Relaxed structures: KBaSb

In KBaSb, every Sb atom was replaced by As or Bi. Each began in the structure of KBaSb, and the atoms and the lattice relaxed within its symmetry.

KBaSb (P-62m), relaxed in PBEsol (GPAW):
{"group": "P-62m", "cell": {"a": 8.902, "c": 5.155}, "sites": [["Ba", "3g", 0, 0.5899, 0.5], ["K", "3f", 0, 0.2475, 0], ["Sb", "1b", 0, 0, 0.5], ["Sb", "2c", "1/3", "2/3", 0]]}

KBaSb (P-62m), relaxed in N12 (VASP):
{"group": "P-62m", "cell": {"a": 8.961, "c": 5.208}, "sites": [["Ba", "3g", 0, 0.5877, 0.5], ["K", "3f", 0, 0.2468, 0], ["Sb", "1b", 0, 0, 0.5], ["Sb", "2c", "1/3", "2/3", 0]]}

KBaSb (P-62m), relaxed in MS2 (GPAW):
{"group": "P-62m", "cell": {"a": 9.008, "c": 5.213}, "sites": [["Ba", "3g", 0, 0.5902, 0.5], ["K", "3f", 0, 0.2475, 0], ["Sb", "1b", 0, 0, 0.5], ["Sb", "2c", "1/3", "2/3", 0]]}

KBaSb (P-62m), relaxed in HSE06 (VASP):
{"group": "P-62m", "cell": {"a": 9.029, "c": 5.22}, "sites": [["Ba", "3g", 0, 0.5898, 0.5], ["K", "3f", 0, 0.2469, 0], ["Sb", "1b", 0, 0, 0.5], ["Sb", "2c", "1/3", "2/3", 0]]}

KBaSb (P-62m), relaxed in AM05 (SIESTA):
{"group": "P-62m", "cell": {"a": 8.969, "c": 5.178}, "sites": [["Ba", "3g", 0, 0.5892, 0.5], ["K", "3f", 0, 0.2467, 0], ["Sb", "1b", 0, 0, 0.5], ["Sb", "2c", "1/3", "2/3", 0]]}

KBaAs (P-62m), relaxed in N12 (VASP):
{"group": "P-62m", "cell": {"a": 8.508, "c": 4.947}, "sites": [["As", "1b", 0, 0, 0.5], ["As", "2c", "1/3", "2/3", 0], ["Ba", "3g", 0, 0.591, 0.5], ["K", "3f", 0, 0.2477, 0]]}

KBaAs (P-62m), relaxed in MS2 (GPAW):
{"group": "P-62m", "cell": {"a": 8.557, "c": 4.958}, "sites": [["As", "1b", 0, 0, 0.5], ["As", "2c", "1/3", "2/3", 0], ["Ba", "3g", 0, 0.5932, 0.5], ["K", "3f", 0, 0.2484, 0]]}

KBaAs (P-62m), relaxed in HSE06 (VASP):
{"group": "P-62m", "cell": {"a": 8.573, "c": 4.96}, "sites": [["As", "1b", 0, 0, 0.5], ["As", "2c", "1/3", "2/3", 0], ["Ba", "3g", 0, 0.5921, 0.5], ["K", "3f", 0, 0.2475, 0]]}

KBaBi (P-62m), relaxed in PBEsol (GPAW):
{"group": "P-62m", "cell": {"a": 9.051, "c": 5.247}, "sites": [["Ba", "3g", 0, 0.589, 0.5], ["Bi", "1b", 0, 0, 0.5], ["Bi", "2c", "1/3", "2/3", 0], ["K", "3f", 0, 0.2472, 0]]}

KBaBi (P-62m), relaxed in N12 (VASP):
{"group": "P-62m", "cell": {"a": 9.158, "c": 5.327}, "sites": [["Ba", "3g", 0, 0.5849, 0.5], ["Bi", "1b", 0, 0, 0.5], ["Bi", "2c", "1/3", "2/3", 0], ["K", "3f", 0, 0.2462, 0]]}

KBaBi (P-62m), relaxed in MS2 (GPAW):
{"group": "P-62m", "cell": {"a": 9.145, "c": 5.298}, "sites": [["Ba", "3g", 0, 0.589, 0.5], ["Bi", "1b", 0, 0, 0.5], ["Bi", "2c", "1/3", "2/3", 0], ["K", "3f", 0, 0.2471, 0]]}

KBaBi (P-62m), relaxed in HSE06 (VASP):
{"group": "P-62m", "cell": {"a": 9.17, "c": 5.306}, "sites": [["Ba", "3g", 0, 0.5892, 0.5], ["Bi", "1b", 0, 0, 0.5], ["Bi", "2c", "1/3", "2/3", 0], ["K", "3f", 0, 0.2467, 0]]}

KBaBi (P-62m), relaxed in AM05 (SIESTA):
{"group": "P-62m", "cell": {"a": 9.107, "c": 5.267}, "sites": [["Ba", "3g", 0, 0.5881, 0.5], ["Bi", "1b", 0, 0, 0.5], ["Bi", "2c", "1/3", "2/3", 0], ["K", "3f", 0, 0.2463, 0]]}

KBaAs (P-62m), held on the lattice of KBaSb, relaxed in r2SCAN (VASP):
{"group": "P-62m", "cell": {"a": 9.029, "c": 5.229}, "sites": [["As", "1b", 0, 0, 0.5], ["As", "2c", "1/3", "2/3", 0], ["Ba", "3g", 0, 0.5955, 0.5], ["K", "3f", 0, 0.2483, 0]]}

KBaAs (P-62m), held on the lattice of KBaSb, relaxed in PBEsol (GPAW):
{"group": "P-62m", "cell": {"a": 8.902, "c": 5.155}, "sites": [["As", "1b", 0, 0, 0.5], ["As", "2c", "1/3", "2/3", 0], ["Ba", "3g", 0, 0.5953, 0.5], ["K", "3f", 0, 0.2485, 0]]}

KBaAs (P-62m), held on the lattice of KBaSb, relaxed in N12 (VASP):
{"group": "P-62m", "cell": {"a": 8.961, "c": 5.208}, "sites": [["As", "1b", 0, 0, 0.5], ["As", "2c", "1/3", "2/3", 0], ["Ba", "3g", 0, 0.5935, 0.5], ["K", "3f", 0, 0.2481, 0]]}

KBaAs (P-62m), held on the lattice of KBaSb, relaxed in MS2 (GPAW):
{"group": "P-62m", "cell": {"a": 9.007, "c": 5.213}, "sites": [["As", "1b", 0, 0, 0.5], ["As", "2c", "1/3", "2/3", 0], ["Ba", "3g", 0, 0.5956, 0.5], ["K", "3f", 0, 0.2484, 0]]}

KBaAs (P-62m), held on the lattice of KBaSb, relaxed in HSE06 (VASP):
{"group": "P-62m", "cell": {"a": 9.03, "c": 5.22}, "sites": [["As", "1b", 0, 0, 0.5], ["As", "2c", "1/3", "2/3", 0], ["Ba", "3g", 0, 0.5952, 0.5], ["K", "3f", 0, 0.2476, 0]]}
